Relaxed structures from a DFT study of these cases:
- Os (P63/mmc)
- pseudomorphic Os on monolayer WS2

They can include metastable forms and reference structures, such as a clean host or a free molecule. Learned potentials proposed many of the starting structures, and made any amorphous part.

Whole layers (OsS2W), relaxed in r2SCAN+rVV10:
4
Lattice="3.1701 0 0 1.5851 2.7454 0 0 0 25.1" pbc="T T F"
S 1.585 0.915 2.064
W 3.169 0 3.617
S 1.584 0.916 5.176
Os 1.587 0.914 7.295

Whole layers (OsS2W, net moment 1.2 μB), relaxed in r2SCAN+rVV10:
4
Lattice="3.1701 0 0 1.5851 2.7454 0 0 0 25.1" pbc="T T F"
S 1.387 0.801 2.077
W 4.557 2.631 3.636
S 1.387 0.801 5.21
Os 4.557 2.631 6.609

Whole layers (OsS2W), relaxed in PBEsol:
4
Lattice="3.1463 0 0 1.5732 2.7248 0 0 0 24.9115" pbc="T T F"
S 1.573 0.908 2.028
W 0 0 3.587
S 1.573 0.908 5.152
Os 1.573 0.908 7.264

Whole layers (OsS2W), relaxed in rev-vdW-DF2:
4
Lattice="3.1733 0 0 1.5866 2.7482 0 0 0 25.1254" pbc="T T F"
S 1.586 0.916 2.05
W 0 0 3.618
S 1.587 0.916 5.192
Os 1.587 0.916 7.322

Whole layers (Os2S2W, net moment 0.7 μB), relaxed in r2SCAN+rVV10:
5
Lattice="3.1701 0 0 1.5851 2.7454 0 0 0 25.1" pbc="T T F"
S 1.586 0.915 1.986
W 1.586 2.745 3.545
S 1.586 0.915 5.129
Os 1.585 0.915 7.457
Os 0 0 9.23

Whole layers (Os2S2W), relaxed in r2SCAN+rVV10:
5
Lattice="3.1701 0 0 1.5851 2.7454 0 0 0 25.1" pbc="T T F"
S 1.744 1.006 2.033
W 0.159 0.091 3.589
S 1.744 1.006 5.171
Os 1.743 1.006 7.494
Os 3.329 1.921 9.26

Whole layers (Os2S2W, net moment 2.4 μB), relaxed in r2SCAN+rVV10:
5
Lattice="3.1701 0 0 1.5851 2.7454 0 0 0 25.1" pbc="T T F"
S 0.951 1.007 1.669
W 2.537 0.092 3.229
S 0.952 1.007 4.812
Os 0.951 1.005 7.155
Os 2.535 0.091 8.85

Whole layers (Os2S2W, net moment 1.2 μB), relaxed in r2SCAN+rVV10:
5
Lattice="3.1701 0 0 1.5851 2.7454 0 0 0 25.1" pbc="T T F"
S 1.744 1.464 2.017
W 3.329 0.549 3.581
S 1.744 1.464 5.191
Os 3.328 0.549 6.654
Os 1.743 1.464 8.473

Whole layers (Os2S2W), relaxed in PBEsol:
5
Lattice="3.1463 0 0 1.5732 2.7248 0 0 0 24.9115" pbc="T T F"
S 1.574 0.908 1.95
W 1.574 2.724 3.511
S 1.574 0.908 5.098
Os 1.573 0.908 7.413
Os 3.146 1.816 9.201

Whole layers (Os2S2W), relaxed in rev-vdW-DF2:
5
Lattice="3.1733 0 0 1.5866 2.7482 0 0 0 25.1254" pbc="T T F"
S 1.585 0.917 1.97
W 3.172 0.001 3.539
S 1.585 0.916 5.136
Os 1.59 0.914 7.481
Os 3.176 1.831 9.271

Whole layers (Os3S2W, net moment 1.1 μB), relaxed in r2SCAN+rVV10:
6
Lattice="3.1701 0 0 1.5851 2.7454 0 0 0 25.1" pbc="T T F"
S 1.586 0.986 2.006
W 3.171 0.068 3.564
S 1.587 0.981 5.141
Os 1.585 0.981 7.469
Os 3.169 1.567 9.283
Os 1.586 2.736 11.004

Whole layers (Os3S2W), relaxed in r2SCAN+rVV10:
6
Lattice="3.1701 0 0 1.5851 2.7454 0 0 0 25.1" pbc="T T F"
S 1.455 0.839 2.016
W 4.625 2.669 3.573
S 1.454 0.839 5.151
Os 1.452 0.838 7.458
Os 3.038 1.753 9.324
Os 1.453 0.838 11.144

Whole layers (Os3S2W, net moment 1 μB), relaxed in r2SCAN+rVV10:
6
Lattice="3.1701 0 0 1.5851 2.7454 0 0 0 25.1" pbc="T T F"
S 1.528 0.949 2
W 3.11 0.035 3.559
S 1.52 0.953 5.138
Os 1.455 0.99 7.48
Os 1.85 2.592 9.283
Os 3.218 1.801 11.015

Whole layers (Os3S2W), relaxed in r2SCAN+rVV10:
6
Lattice="3.1701 0 0 1.5851 2.7454 0 0 0 25.1" pbc="T T F"
S 1.717 0.991 2.005
W 0.132 0.076 3.563
S 1.717 0.991 5.146
Os 1.718 0.992 7.466
Os 0.132 0.076 9.339
Os 1.718 0.992 11.158

Whole layers (Os3S2W, net moment 3.1 μB), relaxed in r2SCAN+rVV10:
6
Lattice="3.1701 0 0 1.5851 2.7454 0 0 0 25.1" pbc="T T F"
S 1.584 1.372 1.981
W 3.169 0.457 3.543
S 1.585 1.372 5.126
Os 3.17 0.458 6.518
Os 1.586 1.373 8.584
Os 3.171 2.288 10.297

Whole layers (Os3S2W, net moment 0.8 μB), relaxed in r2SCAN+rVV10:
6
Lattice="3.1701 0 0 1.5851 2.7454 0 0 0 25.1" pbc="T T F"
S 1.453 1.296 2.021
W 3.038 0.381 3.583
S 1.453 1.296 5.183
Os 3.038 0.381 6.588
Os 1.453 1.296 8.542
Os 3.038 0.381 10.333

Whole layers (Os3S2W), relaxed in PBEsol:
6
Lattice="3.1463 0 0 1.5732 2.7248 0 0 0 24.9115" pbc="T T F"
S 1.575 0.907 1.931
W 1.575 2.723 3.494
S 1.575 0.907 5.077
Os 1.573 0.908 7.378
Os 3.146 1.817 9.258
Os 1.572 0.909 11.088

Whole layers (Os3S2W), relaxed in rev-vdW-DF2:
6
Lattice="3.1733 0 0 1.5866 2.7482 0 0 0 25.1254" pbc="T T F"
S 1.589 0.915 1.955
W 1.589 2.747 3.526
S 1.588 0.915 5.118
Os 1.586 0.916 7.446
Os 3.173 1.832 9.329
Os 1.586 0.916 11.165
